Relaxed crystal structures

Sc2GeAs (Cmcm), relaxed in r2SCAN:
{"group": "Cmcm", "cell": {"a": 3.966, "b": 21.089, "c": 3.808}, "sites": [["Sc", "4c", 0, 0.0633, 0.25], ["Sc", "4c", 0, 0.315, 0.25], ["Ge", "4c", 0, 0.4555, 0.25], ["As", "4c", 0, 0.1873, 0.25]]}

ScRuGe (P-62m), relaxed in r2SCAN:
{"group": "P-62m", "cell": {"a": 6.96, "c": 3.453}, "sites": [["Sc", "3f", 0.4008, 0, 0], ["Ru", "3g", 0.7475, 0, 0.5], ["Ge", "1a", 0, 0, 0], ["Ge", "2d", "1/3", "2/3", 0.5]]}

Sc10Ge3As3 (P-62m), relaxed in r2SCAN:
{"group": "P-62m", "cell": {"a": 7.923, "c": 5.807}, "sites": [["Sc", "3f", 0.2445, 0, 0], ["Sc", "3g", 0.7548, 0, 0.5], ["Sc", "4h", "1/3", "2/3", 0.2496], ["Ge", "3f", 0.6105, 0, 0], ["As", "3g", 0.3882, 0, 0.5]]}

Sc5GeTe4 (R-3m), relaxed in r2SCAN:
{"group": "R-3m", "cell": {"a": 4.106, "c": 50.951}, "sites": [["Ge", "3a", 0, 0, 0], ["Sc", "3b", 0, 0, 0.5], ["Sc", "6c", 0, 0, 0.3604], ["Sc", "6c", 0, 0, 0.4319], ["Te", "6c", 0, 0, 0.2688], ["Te", "6c", 0, 0, 0.1327]]}

ScTcGe (P-62m), relaxed in r2SCAN:
{"group": "P-62m", "cell": {"a": 7.051, "c": 3.444}, "sites": [["Sc", "3f", 0.3879, 0, 0], ["Tc", "3g", 0.7389, 0, 0.5], ["Ge", "1a", 0, 0, 0], ["Ge", "2d", "1/3", "2/3", 0.5]]}

ScNbGe (I4/mmm), relaxed in r2SCAN:
{"group": "I4/mmm", "cell": {"a": 3.886, "c": 14.989}, "sites": [["Nb", "4c", 0, 0.5, 0], ["Sc", "4e", 0, 0, 0.3244], ["Ge", "4e", 0, 0, 0.1347]]}
